Relaxed crystal structures

TbNb2Al4 (I4/mmm), relaxed in r2SCAN:
{"group": "I4/mmm", "cell": {"a": 6.892, "c": 5.469}, "sites": [["Tb", "2a", 0, 0, 0], ["Nb", "4d", 0, 0.5, 0.25], ["Al", "8h", 0.3063, 0.3063, 0]]}

TbMo2Al4 (I4/mmm), relaxed in r2SCAN:
{"group": "I4/mmm", "cell": {"a": 6.723, "c": 5.336}, "sites": [["Tb", "2a", 0, 0, 0], ["Mo", "4d", 0, 0.5, 0.25], ["Al", "8h", 0.306, 0.306, 0]]}

BaPt2Al5 (Immm), relaxed in r2SCAN:
{"group": "Immm", "cell": {"a": 4.209, "b": 7.301, "c": 10.401}, "sites": [["Ba", "2a", 0, 0, 0], ["Pt", "4j", 0.5, 0, 0.2713], ["Al", "2d", 0.5, 0, 0.5], ["Al", "8l", 0, 0.1888, 0.3355]]}

Nb2Al3 (Fdd2), relaxed in r2SCAN:
{"group": "Fdd2", "cell": {"a": 9.195, "b": 13.242, "c": 5.341}, "sites": [["Nb", "16b", 0.0639, 0.1958, 0], ["Al", "8a", 0, 0, 0.1188], ["Al", "16b", 0.0651, 0.1126, 0.514]]}

Nb2Al3 (I4/mmm), relaxed in r2SCAN:
{"group": "I4/mmm", "cell": {"a": 2.809, "c": 21.017}, "sites": [["Nb", "4e", 0, 0, 0.3994], ["Al", "2a", 0, 0, 0], ["Al", "4e", 0, 0, 0.2]]}
